Relaxed structures from a DFT study of these cases:
- Sn on Ga's site near the interface of amorphous HfO2 on amorphous InGa3Zn2O8
- Sn on Ga's site with added H near the interface of amorphous HfO2 on amorphous InGa3Zn2O8

They can include metastable forms and reference structures, such as a clean host or a free molecule. Learned potentials proposed many of the starting structures, and made any amorphous part.

A periodic cell (Ga29HHf40In10O160SnZn20, charge +4), relaxed in r2SCAN:
261
Lattice="11 0 0 0 11 0 0 0 25.96" pbc="T T T"
O 6.323 8.396 0.013
Ga 0.863 4.869 0.195
O 0.602 1.345 0.368
Ga 1.814 9.366 0.537
O 4.298 0 0.653
O 4.536 5.752 0.717
O 0.495 8.101 0.857
O 3.453 8.465 0.893
Zn 4.752 1.911 0.959
O 10.272 5.859 0.971
In 9.732 2.434 1.084
O 7.656 9.97 1.341
Zn 7.248 0.851 1.72
O 1.845 5.523 1.675
O 7.197 5.873 1.694
Zn 7.097 7.966 1.762
In 9.813 9.811 1.818
O 1.064 10.386 1.928
Ga 1.406 1.305 2.109
O 6.238 2.606 2.132
Zn 5.728 4.574 2.051
Ga 4.508 9.771 2.071
O 3.159 2.039 2.159
Ga 0.54 6.785 2.281
O 8.984 7.811 2.322
O 0.596 3.047 2.393
In 3.497 6.767 2.439
O 9.315 0.843 2.462
O 8.896 3.719 2.543
Ga 8.917 5.605 2.515
Zn 2.623 3.851 2.681
O 5.263 8.083 2.829
O 5.8 0.067 2.979
O 1.745 7.867 3.159
O 4.265 4.866 3.341
O 3.374 10.17 3.473
Zn 7.577 2.855 3.632
O 10.602 5.818 3.569
Zn 4.078 1.019 3.662
Ga 1.524 9.677 3.711
Ga 0.182 4.082 3.905
O 1.171 0.754 4.046
O 10.32 9.62 3.978
O 8.184 6.034 4.274
In 10.091 0.784 4.498
In 9.07 7.931 4.495
Ga 6.761 10.632 4.474
O 1.919 4.296 4.571
Ga 5.486 7.849 4.682
O 7.119 8.869 4.696
O 3.53 6.883 4.819
O 8.039 0.949 4.952
O 10.246 2.963 5.032
O 6.655 3.525 5.124
Ga 3.534 5.027 5.125
O 3.705 1.958 5.234
Ga 7.25 5.172 5.556
O 1.641 9.34 5.58
O 5.908 6.399 5.702
O 5.881 0.231 5.979
In 1.924 1.216 5.972
Ga 2.796 8.035 6.031
Zn 5.112 2.829 6.137
O 4.601 8.677 6.321
O 9.758 7.86 6.465
O 10.823 0.315 6.563
Zn 0.009 9.306 6.636
Ga 7.471 1.067 6.778
Ga 10.461 3.343 6.81
O 4.108 4.457 6.799
Ga 4.755 10.358 7.105
O 1.123 2.663 7.271
O 10.513 5.093 7.349
O 7.947 5.183 7.295
O 3.045 0.008 7.374
Zn 5.681 7.23 7.381
O 6.327 2.287 7.591
O 9.114 2.282 7.601
Ga 9.128 6.604 7.648
O 2.079 7.378 7.606
O 8.318 10.714 7.811
Zn 1.129 5.733 7.892
Ga 9.934 0.585 8.221
O 7.397 7.63 8.268
O 0.385 9.781 8.649
O 5.772 10.41 8.634
In 7.72 3.577 8.67
Ga 4.275 4.563 8.692
O 4.553 6.585 8.823
Ga 2.21 10.227 8.825
Zn 1.899 2.365 8.926
Ga 7.439 9.399 8.889
Zn 5.5 1.474 9.203
O 3.844 2.762 9.166
O 10.153 6.96 9.271
O 2.417 5.335 9.372
Ga 2.864 7.32 9.351
O 3.507 9.095 9.48
O 6.032 4.566 9.569
O 2.064 0.601 9.988
Ga 10.723 8.712 10.034
O 9.926 0.929 10.068
O 7.217 1.987 10.071
In 6.241 6.604 10.152
O 8.914 9.306 10.222
O 8.891 4.122 10.525
O 1.403 7.784 10.543
O 6.377 8.798 10.508
O 1.181 2.874 10.672
Ga 4.816 9.84 10.659
O 4.918 0.661 10.857
Sn 9.634 5.938 10.919
Ga 8.306 0.829 11.025
Ga 1.896 4.548 10.994
Zn 0.558 0.385 11.117
In 3.34 1.906 11.271
O 7.977 6.827 11.278
Zn 7.178 3.38 11.54
O 0.26 5.099 11.6
O 3.499 3.988 11.662
Ga 7.849 8.794 11.752
O 5.03 6.665 11.857
O 0.126 9.528 11.904
In 10.283 2.995 12.017
O 7.619 10.622 12.254
Ga 1.329 8.057 12.415
O 4.394 9.288 12.37
O 8.316 2.024 12.5
Ga 4.638 5.061 12.546
O 10.466 7.095 12.716
O 10.965 1.179 12.776
O 6.132 4.056 12.893
O 2.779 0.864 12.955
O 2.152 6.41 12.96
H 9.821 7.675 13.149
Zn 5.643 8.013 13.185
O 1.284 3.536 13.401
O 7.62 8.133 13.48
Zn 10.308 10.438 13.466
O 9.716 4.251 13.629
Zn 3.461 10.173 13.699
Hf 0.478 5.331 13.809
Hf 7.318 0.81 14.095
O 1.952 8.632 14.139
Hf 1.492 1.74 14.205
O 4.344 5.267 14.407
O 5.613 2.025 14.728
Zn 8.3 6.807 14.734
O 8.864 10.698 14.732
Hf 3.163 6.936 14.787
Hf 5.826 4.024 14.993
O 4.894 7.986 14.968
O 0.498 10.937 15.101
O 8.319 2.171 15.318
O 7.479 5.085 15.265
O 6.045 10.619 15.26
O 1.732 5.562 15.421
O 10.169 5.952 15.406
O 2.88 2.347 15.57
O 0.06 2.399 15.613
O 3.217 10.569 15.553
Hf 9.288 4.006 15.724
Hf 9.82 0.896 16.117
Hf 4.548 0.976 16.166
Hf 1.454 9.513 16.216
O 7.763 7.669 16.385
Hf 6.098 8.916 16.485
O 2.577 7.708 16.627
O 10.888 8.124 16.699
O 5.547 4.085 16.983
O 10.975 4.208 17.081
Hf 0.676 6.261 17.061
Hf 1.794 3.085 17.17
O 8.46 4.455 17.544
O 10.147 10.434 17.501
O 5.938 1.297 17.606
O 5.347 7.288 17.602
Hf 6.856 5.795 17.802
Hf 9.103 8.539 17.793
O 7.481 9.796 17.843
O 9.432 1.918 17.874
O 3.496 2.006 17.939
O 4.883 9.854 17.883
O 2.143 10.116 17.929
O 2.194 4.895 18.048
O 0.995 1.799 18.469
Hf 3.6 8.201 18.457
Hf 5.294 2.966 18.762
O 8.191 6.948 18.808
Hf 9.986 3.738 18.88
O 10.721 5.859 18.885
O 1.615 7.595 19.023
Hf 6.404 0.046 19.228
Hf 10.066 0.502 19.244
Hf 2.668 0.577 19.332
O 6.019 4.939 19.384
O 10.11 8.524 19.563
O 3.788 6.573 19.721
O 6.906 2.191 19.789
Hf 1.744 5.688 19.927
O 4.628 0.983 20.002
O 3.243 9.51 20.117
O 8.357 10.872 20.112
O 8.76 4.601 20.185
O 0.759 10.881 20.19
O 0.668 3.964 20.284
O 4.227 3.504 20.419
O 9.815 2.17 20.456
Hf 9.456 6.546 20.469
Hf 0.935 8.857 20.559
O 6.146 9.803 20.926
O 2.343 1.716 21.097
Hf 4.75 5.383 21.167
Hf 7.642 3.29 21.312
O 0.399 6.845 21.291
O 8.09 7.748 21.368
Hf 0.523 2.362 21.535
O 2.66 5.626 21.744
Hf 8.103 9.692 21.81
Hf 4.375 9.095 21.864
Hf 4.204 2.056 21.975
O 6.637 4.934 21.968
O 5.313 7.229 22.025
O 10.284 9.533 21.952
O 2.28 8.48 22.164
O 9.126 5.69 22.433
O 4.207 0.011 22.51
O 6.219 2.192 22.505
O 4.234 4.025 22.887
Hf 7.235 6.702 22.937
O 8.698 2.836 22.976
O 0.463 3.534 23.132
Hf 1.617 6.809 23.09
O 0.423 0.98 23.218
O 7.205 8.745 23.508
O 8.666 10.812 23.503
Hf 10.672 10.199 23.766
Hf 9.633 4.426 23.91
O 3.158 1.762 24.012
O 0.316 8.239 23.989
O 4.293 8.967 24.014
Hf 7.087 2.213 24.401
O 3.106 6.395 24.409
O 0.31 5.828 24.533
O 5.801 5.99 24.456
Hf 3.908 10.907 24.544
O 6.055 0.342 24.666
Hf 1.257 2.217 24.656
O 8.501 6.53 24.706
Hf 4.125 4.507 24.79
O 1.906 10.322 24.944
O 8.029 3.909 25.119
Hf 7.49 9.997 25.13
Hf 4.635 7.485 25.328
O 5.412 3.029 25.398
Hf 10.178 7.382 25.41
O 10.669 3.521 25.538
O 2.324 3.85 25.478
O 9.578 9.441 25.528
Zn 7.182 5.486 25.794
O 8.163 1.245 25.92

A periodic cell (Ga29HHf40In10O160SnZn20), relaxed in r2SCAN:
261
Lattice="11 0 0 0 11 0 0 0 25.96" pbc="T T T"
O 6.308 8.381 -0.001
Ga 0.877 4.842 0.206
O 0.625 1.324 0.36
Ga 1.828 9.339 0.546
O 4.517 5.74 0.734
O 4.279 10.989 0.655
O 0.607 7.989 0.777
O 3.469 8.458 0.915
Zn 4.762 1.89 0.98
O 10.276 5.815 0.953
In 9.722 2.447 1.075
O 7.684 9.968 1.331
Zn 7.268 0.864 1.703
O 1.839 5.505 1.696
O 7.19 5.873 1.685
Zn 7.103 7.968 1.772
In 9.784 9.854 1.812
O 1.036 10.362 1.908
Ga 1.399 1.304 2.108
O 6.226 2.622 2.112
Zn 5.724 4.58 2.079
Ga 4.508 9.779 2.09
O 3.157 2.026 2.168
Ga 0.509 6.777 2.271
O 9.084 7.804 2.276
O 0.585 3.044 2.367
O 9.33 0.883 2.463
O 8.887 3.717 2.541
Ga 8.901 5.593 2.507
In 3.467 6.774 2.474
Zn 2.643 3.842 2.688
O 5.249 8.085 2.837
O 5.763 0.074 2.983
O 1.693 7.873 3.162
O 4.252 4.895 3.362
O 3.337 10.161 3.466
Zn 7.553 2.851 3.611
O 10.585 5.798 3.56
Zn 4.032 1.008 3.703
Ga 1.48 9.687 3.714
Ga 0.184 4.077 3.888
O 10.325 9.679 3.95
O 1.186 0.782 4.039
O 8.134 6.09 4.216
In 9.092 7.96 4.427
In 10.103 0.828 4.492
Ga 6.773 10.69 4.451
O 1.921 4.246 4.559
O 7.143 8.925 4.65
Ga 5.519 7.904 4.672
O 3.457 6.887 4.834
O 8.043 1.019 4.923
O 10.252 2.983 5.036
O 6.572 3.569 5.044
Ga 3.488 5.046 5.146
O 3.696 1.948 5.286
Ga 7.221 5.191 5.501
O 1.621 9.376 5.581
O 5.886 6.44 5.673
O 5.905 0.297 5.955
In 1.89 1.276 6.018
Ga 2.787 8.079 6.03
Zn 5.096 2.88 6.166
O 4.605 8.723 6.256
O 9.727 7.962 6.374
O 10.822 0.361 6.541
Zn 0.011 9.354 6.683
Ga 7.508 1.156 6.761
Ga 10.453 3.471 6.801
O 4.098 4.515 6.816
Ga 4.749 10.407 7.031
O 10.607 5.264 7.1
O 7.971 5.179 7.185
O 1.053 2.685 7.324
O 3.057 0.04 7.397
Zn 5.707 7.252 7.365
Ga 9.14 6.648 7.542
O 6.364 2.354 7.589
O 9.138 2.364 7.613
O 2.128 7.52 7.65
O 8.346 10.804 7.791
Zn 0.963 6.014 8.113
Ga 9.972 0.68 8.235
O 7.429 7.684 8.185
O 5.771 10.368 8.541
Ga 4.249 4.64 8.722
O 0.42 9.979 8.684
In 7.748 3.621 8.774
O 4.606 6.643 8.836
Ga 7.424 9.443 8.819
Ga 2.243 10.417 8.92
Zn 1.75 2.693 9.047
O 10.376 7.29 8.979
Zn 5.582 1.392 9.124
O 3.756 2.871 9.129
Ga 2.945 7.382 9.348
O 2.33 5.534 9.539
O 6.005 4.587 9.569
O 3.401 9.174 9.655
O 2.031 0.844 10.032
Ga 10.624 8.884 9.986
O 9.944 0.995 10.105
O 7.209 1.918 10.099
Sn 9.51 5.641 10.211
In 6.368 6.593 10.161
O 8.838 9.492 10.175
O 6.361 8.775 10.459
O 1.335 7.819 10.628
O 4.901 0.629 10.749
O 0.871 3.225 10.664
H 0.905 6.937 10.744
Ga 4.837 9.815 10.753
O 8.701 3.9 10.927
Ga 8.299 0.741 11.012
O 8.226 6.902 11.093
Zn 0.565 0.56 11.197
In 3.504 2.033 11.15
Ga 1.734 4.752 11.348
O 0.04 5.661 11.546
O 3.439 4.07 11.619
Ga 7.865 8.745 11.704
Zn 7.106 3.196 11.753
O 0.11 9.653 11.81
O 5.179 6.584 11.874
In 10.197 2.989 12.126
O 7.544 10.572 12.249
Ga 4.706 4.994 12.522
O 4.431 9.318 12.454
O 8.352 1.849 12.602
Ga 1.121 8.172 12.624
O 2.959 1.111 12.922
O 2.062 6.468 12.856
O 0.129 1.268 12.961
O 5.857 3.671 13.038
O 1.21 3.832 13.216
Zn 5.63 7.979 13.223
O 7.534 8.124 13.387
O 10.575 7.558 13.506
Zn 10.332 10.421 13.469
O 9.645 4.234 13.734
Zn 3.44 10.32 13.658
Hf 0.151 5.601 13.8
Hf 7.376 0.738 14.119
Hf 1.78 2.159 14.105
O 2.124 8.715 14.133
O 4.213 5.269 14.311
Zn 8.922 7.558 14.575
Hf 3.1 6.907 14.697
O 8.847 10.625 14.763
O 5.706 1.814 14.959
O 4.871 7.864 14.995
O 0.285 10.506 15.144
Hf 5.276 3.77 15.179
O 6.11 10.396 15.249
O 8.537 2.103 15.318
O 1.55 5.673 15.29
O 3.141 2.938 15.453
O 7.023 4.853 15.544
O 3.031 10.857 15.466
O 9.965 5.923 15.568
Hf 8.879 4.123 15.681
O 0.673 1.945 15.776
Hf 9.966 0.817 16.096
O 7.961 7.793 16.216
Hf 1.51 9.407 16.186
Hf 4.731 0.541 16.322
Hf 6.153 8.686 16.412
O 2.623 7.616 16.614
O 10.923 8.055 16.789
O 10.938 4.018 16.959
Hf 0.578 6.124 17.019
Hf 1.87 2.974 17.173
O 5.283 3.956 17.181
O 4.737 9.749 17.528
O 5.431 7.157 17.628
O 9.964 10.369 17.552
O 6.056 1.153 17.731
O 8.41 4.283 17.654
O 3.513 1.765 17.845
Hf 6.77 5.547 17.835
Hf 9.07 8.465 17.828
O 9.56 1.823 17.875
O 2.111 10.056 17.93
O 2.124 4.835 17.981
O 7.34 9.578 18.028
Hf 3.617 8.069 18.429
O 1.063 1.748 18.615
O 8.17 6.792 18.728
Hf 10.047 3.631 18.833
Hf 5.273 2.775 18.861
O 10.721 5.744 18.869
O 1.652 7.543 19.064
Hf 10.155 0.445 19.255
Hf 2.689 0.464 19.339
Hf 6.55 10.992 19.363
O 6.096 4.705 19.491
O 3.809 6.397 19.65
O 10.089 8.386 19.602
O 6.965 2.08 19.867
Hf 1.768 5.63 19.908
O 4.663 0.92 20.012
O 3.437 9.416 20.045
O 8.836 4.483 20.206
O 0.815 10.734 20.201
O 8.456 10.803 20.171
O 0.723 3.904 20.285
O 4.156 3.416 20.443
Hf 9.43 6.443 20.438
O 9.874 2.086 20.469
Hf 0.891 8.735 20.57
O 6.21 9.774 21.018
O 2.365 1.587 21.141
Hf 4.719 5.304 21.184
Hf 7.636 3.281 21.325
O 0.378 6.74 21.293
O 8.078 7.667 21.351
Hf 0.57 2.328 21.523
O 2.645 5.569 21.741
Hf 4.402 9.036 21.864
Hf 8.167 9.604 21.862
Hf 4.202 2.001 22.028
O 6.612 4.888 22.017
O 5.304 7.17 22
O 10.309 9.455 21.976
O 2.301 8.414 22.113
O 9.101 5.63 22.43
O 6.217 2.137 22.52
O 4.216 10.952 22.524
O 4.225 3.968 22.91
Hf 7.242 6.653 22.947
O 8.693 2.806 22.981
O 0.469 3.494 23.127
Hf 1.639 6.742 23.079
O 0.441 0.941 23.227
O 7.252 8.682 23.526
O 8.713 10.748 23.525
Hf 10.715 10.155 23.787
Hf 9.641 4.394 23.909
O 3.169 1.706 24.028
O 0.336 8.187 23.97
O 4.286 8.91 24.018
Hf 7.1 2.186 24.412
O 3.118 6.356 24.4
O 0.323 5.781 24.52
O 5.805 5.957 24.47
Hf 3.922 10.847 24.555
O 6.069 0.291 24.678
Hf 1.266 2.191 24.656
O 8.526 6.487 24.701
Hf 4.143 4.481 24.796
O 1.909 10.27 24.936
O 8.043 3.886 25.123
Hf 7.511 9.967 25.165
O 5.42 2.995 25.395
Hf 10.204 7.349 25.409
Hf 4.649 7.451 25.369
O 10.687 3.493 25.529
O 2.338 3.82 25.486
O 9.634 9.406 25.542
Zn 7.204 5.464 25.802
O 8.209 1.238 25.876

A periodic cell (Ga29HHf40In10O160SnZn20), relaxed in r2SCAN:
261
Lattice="11 0 0 0 11 0 0 0 25.96" pbc="T T T"
O 6.246 8.422 0.009
Ga 0.86 4.846 0.182
O 0.625 1.346 0.389
Ga 1.802 9.383 0.552
O 4.258 0 0.663
O 4.501 5.744 0.743
O 0.465 8.131 0.85
O 10.277 5.845 0.929
O 3.424 8.466 0.91
Zn 4.774 1.891 0.998
In 9.74 2.465 1.094
O 7.703 9.982 1.298
Zn 7.292 0.873 1.692
O 1.826 5.537 1.66
O 7.168 5.874 1.702
Zn 7.063 7.99 1.764
In 9.801 9.838 1.782
O 1.075 10.407 1.944
Ga 1.409 1.324 2.133
O 6.227 2.64 2.14
Zn 5.7 4.585 2.062
Ga 4.487 9.785 2.091
O 3.163 2.047 2.182
Ga 0.507 6.802 2.253
O 9.005 7.79 2.299
O 0.589 3.07 2.371
O 9.336 0.883 2.454
O 8.894 3.753 2.55
Ga 8.879 5.638 2.53
In 3.461 6.775 2.469
Zn 2.622 3.862 2.686
O 5.221 8.085 2.846
O 5.76 0.081 2.948
O 1.709 7.876 3.151
O 4.238 4.897 3.373
O 10.579 5.834 3.537
O 3.353 10.173 3.499
Zn 7.544 2.905 3.622
Zn 4.033 1.021 3.72
Ga 1.5 9.69 3.728
Ga 0.148 4.107 3.879
O 10.32 9.684 3.925
O 1.187 0.808 4.073
O 8.167 6.074 4.303
In 9.048 8 4.421
Ga 6.741 10.669 4.424
In 10.092 0.832 4.482
O 1.887 4.272 4.555
Ga 5.453 7.878 4.699
O 7.083 8.906 4.654
O 8.021 0.982 4.916
O 3.472 6.894 4.851
O 10.229 2.987 5.014
O 6.644 3.565 5.143
Ga 3.458 5.045 5.153
O 3.684 2.031 5.261
Ga 7.234 5.21 5.592
O 1.598 9.33 5.582
O 5.894 6.444 5.731
O 5.846 0.271 5.92
In 1.877 1.392 6.025
Ga 2.735 8.028 6.078
Zn 5.07 2.935 6.178
O 4.548 8.709 6.299
O 9.661 8.088 6.368
O 10.828 0.427 6.554
Ga 7.424 1.118 6.724
Zn 0.006 9.411 6.673
Ga 10.395 3.542 6.763
O 4.06 4.544 6.836
O 10.565 5.362 6.886
Ga 4.71 10.405 7.045
O 1.022 2.812 7.328
O 7.983 5.204 7.325
O 3.021 0.077 7.359
Zn 5.601 7.275 7.41
Ga 9.114 6.726 7.454
O 6.299 2.308 7.58
O 9.106 2.422 7.595
O 2.046 7.407 7.661
O 8.319 10.836 7.775
Zn 0.923 5.85 8.111
O 7.386 7.701 8.139
Ga 9.927 0.737 8.203
O 5.76 10.388 8.542
O 0.407 9.898 8.631
In 7.642 3.561 8.728
Ga 4.17 4.668 8.772
Ga 7.431 9.451 8.792
O 4.526 6.673 8.891
Ga 2.211 10.392 8.87
O 10.222 7.171 8.967
Zn 1.705 2.72 9.052
O 3.736 2.861 9.125
Zn 5.448 1.463 9.15
H 10.709 4.719 9.214
Ga 2.797 7.38 9.412
O 5.979 4.616 9.542
O 2.356 5.449 9.566
O 3.408 9.171 9.568
O 1.93 0.809 9.958
Ga 10.704 8.794 9.969
O 9.928 1.044 10.061
O 7.133 1.961 10.122
In 6.345 6.622 10.131
O 8.907 9.442 10.107
Sn 9.749 5.715 10.355
O 6.413 8.804 10.434
O 8.73 4.002 10.621
O 1.263 7.795 10.574
O 4.788 0.643 10.732
Ga 4.836 9.828 10.672
O 1.17 3.122 10.854
Ga 8.308 0.843 11.001
O 8.262 6.836 10.981
Zn 0.514 0.472 11.175
In 3.328 2.01 11.165
Ga 1.892 4.818 11.429
Ga 7.945 8.798 11.626
Zn 7.184 3.319 11.671
O 3.581 4.039 11.665
O 0.025 5.284 11.776
O 0.073 9.613 11.823
O 5.212 6.629 11.876
In 10.293 3.053 12.119
O 7.632 10.631 12.222
O 4.506 9.302 12.385
O 8.402 1.979 12.54
Ga 4.79 5.034 12.537
Ga 1.138 8.032 12.472
O 2.129 6.329 12.8
O 2.924 0.972 12.923
O 0.098 1.256 12.918
O 6.162 3.959 13.067
Zn 5.727 8.031 13.195
O 7.641 8.123 13.276
O 1.337 3.734 13.429
O 10.623 7.411 13.433
Zn 10.376 10.37 13.468
Zn 3.465 10.207 13.616
O 9.717 4.161 13.833
Hf 0.247 5.509 13.907
O 2.127 8.618 14.028
Hf 7.439 0.761 14.102
Hf 1.74 1.979 14.141
O 4.264 5.245 14.349
Zn 8.968 7.51 14.525
Hf 3.183 6.934 14.69
O 8.906 10.617 14.746
O 5.791 1.942 14.803
O 4.943 7.913 14.962
Hf 5.543 3.911 15.131
O 0.426 10.594 15.085
O 8.559 2.092 15.335
O 6.118 10.533 15.27
O 1.662 5.705 15.369
O 3.242 2.571 15.504
O 3.208 10.645 15.489
O 7.193 4.958 15.628
O 10.035 5.924 15.626
O 0.645 1.967 15.844
Hf 9.032 4.085 15.794
Hf 9.993 0.791 16.104
O 7.975 7.877 16.129
Hf 4.652 0.869 16.166
Hf 1.571 9.409 16.172
Hf 6.17 8.805 16.432
O 2.75 7.678 16.599
O 10.996 8.058 16.745
O 10.955 4.034 16.992
O 5.343 3.95 17.135
Hf 0.647 6.144 17.08
Hf 1.893 2.954 17.191
O 10.053 10.344 17.525
O 6.003 1.187 17.64
O 5.488 7.163 17.59
O 8.435 4.237 17.738
Hf 6.816 5.561 17.84
Hf 9.125 8.447 17.756
O 4.885 9.74 17.824
O 3.514 1.785 17.887
O 9.577 1.799 17.879
O 7.451 9.613 17.947
O 2.108 10.087 17.911
O 2.164 4.809 18.014
Hf 3.687 8.059 18.441
O 1.086 1.811 18.646
O 8.226 6.798 18.688
Hf 5.278 2.788 18.85
Hf 10.082 3.612 18.887
O 10.746 5.722 18.899
O 1.669 7.496 19.001
Hf 6.428 10.914 19.233
Hf 10.074 0.393 19.266
Hf 2.681 0.464 19.34
O 6.121 4.698 19.494
O 10.129 8.393 19.557
O 3.846 6.409 19.667
O 6.934 2.057 19.822
Hf 1.789 5.607 19.931
O 4.642 0.912 20.002
O 3.289 9.402 20.085
O 8.364 10.782 20.121
O 0.774 10.759 20.195
O 0.736 3.897 20.343
O 8.888 4.494 20.284
O 4.16 3.421 20.444
O 9.868 2.059 20.456
Hf 9.454 6.474 20.456
Hf 0.955 8.744 20.514
O 6.133 9.718 20.921
O 2.376 1.556 21.159
Hf 4.738 5.304 21.202
Hf 7.601 3.264 21.279
O 0.404 6.763 21.273
O 8.047 7.666 21.325
Hf 0.573 2.265 21.512
O 2.662 5.585 21.757
Hf 8.094 9.611 21.809
Hf 4.372 9.033 21.875
O 10.257 9.444 21.933
Hf 4.208 1.997 22.023
O 6.635 4.899 22.019
O 5.277 7.166 22.021
O 2.278 8.428 22.138
O 6.22 2.14 22.51
O 9.129 5.725 22.51
O 4.249 10.952 22.532
O 8.701 2.789 22.918
O 4.238 3.967 22.915
Hf 7.222 6.68 22.965
O 0.496 3.453 23.114
Hf 1.627 6.756 23.081
O 0.418 0.927 23.228
O 7.128 8.73 23.464
O 8.658 10.749 23.477
Hf 10.656 10.145 23.734
Hf 9.685 4.333 23.829
O 3.176 1.709 24.021
O 0.344 8.206 23.978
O 4.24 8.913 24.022
Hf 7.1 2.222 24.405
O 3.087 6.35 24.418
O 0.296 5.785 24.498
O 5.778 5.969 24.48
Hf 3.924 10.855 24.564
O 6.07 0.324 24.706
Hf 1.272 2.159 24.665
Hf 4.135 4.481 24.799
O 8.416 6.716 24.764
O 1.908 10.319 24.949
O 8.03 3.978 25.006
Hf 7.485 9.952 25.131
O 5.426 3.014 25.415
Hf 10.182 7.357 25.39
Hf 4.611 7.455 25.369
O 10.671 3.494 25.51
O 2.323 3.813 25.479
O 9.598 9.438 25.489
Zn 7.22 5.511 25.803
O 8.216 1.329 25.878
